Relaxed structures from a DFT study of HCl adsorbed on Al/Sc-terminated Al3Sc(111)

They can include metastable forms and reference structures, such as a clean host or a free molecule. Learned potentials proposed many of the starting structures, and made any amorphous part.

A slab (Al48ClHSc16), relaxed in rev-vdW-DF2 with the first 32 atoms held:
66
Lattice="11.5808 0 0 -5.7904 10.0292 0 0 0 22.5" pbc="T T F"
Sc 0 0 6
Al 2.895 0 6
Sc 5.79 0 6
Al 8.686 0 6
Al -1.448 2.507 6
Al 1.448 2.507 6
Al 4.343 2.507 6
Al 7.238 2.507 6
Sc -2.895 5.015 6
Al 0 5.015 6
Sc 2.895 5.015 6
Al 5.79 5.015 6
Al -4.343 7.522 6
Al -1.448 7.522 6
Al 1.448 7.522 6
Al 4.343 7.522 6
Al 1.448 0.836 8.364
Al 4.343 0.836 8.364
Al 7.238 0.836 8.364
Al 10.133 0.836 8.364
Sc 0 3.343 8.364
Al 2.895 3.343 8.364
Sc 5.79 3.343 8.364
Al 8.686 3.343 8.364
Al -1.448 5.85 8.364
Al 1.448 5.85 8.364
Al 4.343 5.85 8.364
Al 7.238 5.85 8.364
Sc -2.895 8.358 8.364
Al 0 8.358 8.364
Sc 2.895 8.358 8.364
Al 5.79 8.358 8.364
Al -0.008 1.681 10.74
Sc 2.902 1.653 10.695
Al 5.801 1.689 10.733
Sc 8.69 1.676 10.741
Al -1.457 4.167 10.73
Sc 5.801 6.694 10.706
Al 1.46 9.201 10.73
Al 1.421 4.147 10.829
Al 4.345 4.169 10.804
Al 7.183 4.158 10.775
Al -2.89 6.723 10.765
Sc 0.011 6.678 10.763
Al 2.907 6.681 10.785
Al -4.313 9.175 10.761
Al -1.474 9.171 10.77
Al 4.302 9.167 10.78
Sc 5.792 0.026 13.044
Sc 8.66 5.018 13.035
Sc 5.79 10.024 13.042
Al 1.4 2.43 13.135
Al 1.493 7.665 13.122
Al 4.415 2.514 13.191
Al -0.123 4.984 13.221
Sc 2.874 5.001 13.187
Al 5.792 5.013 13.245
Al 4.348 7.54 13.233
Al -2.898 10.016 13.223
Al 8.69 0.006 13.286
Al -1.425 2.54 13.262
Al 7.226 2.527 13.278
Al -1.465 7.537 13.251
Al -4.321 7.553 13.253
H 2.875 3.158 14.058
Cl 1.292 5.523 15.13

A slab (Al48ClHSc16), relaxed in rev-vdW-DF2 with the first 32 atoms held:
66
Lattice="11.5808 0 0 -5.7904 10.0292 0 0 0 22.5" pbc="T T F"
Sc 0 0 6
Al 2.895 0 6
Sc 5.79 0 6
Al 8.686 0 6
Al -1.448 2.507 6
Al 1.448 2.507 6
Al 4.343 2.507 6
Al 7.238 2.507 6
Sc -2.895 5.015 6
Al 0 5.015 6
Sc 2.895 5.015 6
Al 5.79 5.015 6
Al -4.343 7.522 6
Al -1.448 7.522 6
Al 1.448 7.522 6
Al 4.343 7.522 6
Al 1.448 0.836 8.364
Al 4.343 0.836 8.364
Al 7.238 0.836 8.364
Al 10.133 0.836 8.364
Sc 0 3.343 8.364
Al 2.895 3.343 8.364
Sc 5.79 3.343 8.364
Al 8.686 3.343 8.364
Al -1.448 5.85 8.364
Al 1.448 5.85 8.364
Al 4.343 5.85 8.364
Al 7.238 5.85 8.364
Sc -2.895 8.358 8.364
Al 0 8.358 8.364
Sc 2.895 8.358 8.364
Al 5.79 8.358 8.364
Sc 2.892 1.67 10.712
Sc 8.681 1.675 10.718
Sc -0.003 6.69 10.717
Sc 5.787 6.691 10.716
Al -0.003 1.711 10.773
Al 5.787 1.711 10.773
Al -1.425 4.166 10.765
Al 1.427 4.168 10.786
Al 4.352 4.172 10.78
Al 7.203 4.164 10.771
Al -2.898 6.725 10.77
Al 2.893 6.712 10.787
Al -4.321 9.181 10.764
Al -1.48 9.178 10.77
Al 1.471 9.182 10.767
Al 4.307 9.179 10.773
Sc 0 0.002 13.054
Sc 5.787 0.004 13.057
Sc -2.897 5.017 13.054
Al -1.43 2.524 13.241
Al 1.428 2.505 13.23
Al 4.363 2.515 13.216
Al -0.026 4.982 13.203
Sc 2.893 5.021 13.155
Al 5.803 4.986 13.203
Al -4.324 7.544 13.24
Al 1.464 7.562 13.213
Al 4.33 7.55 13.233
Al -2.902 10.007 13.239
Al 2.89 10.012 13.241
Al 7.222 2.517 13.255
Al -1.464 7.534 13.256
Cl 2.909 5.084 15.988
H 2.788 3.8 16.159
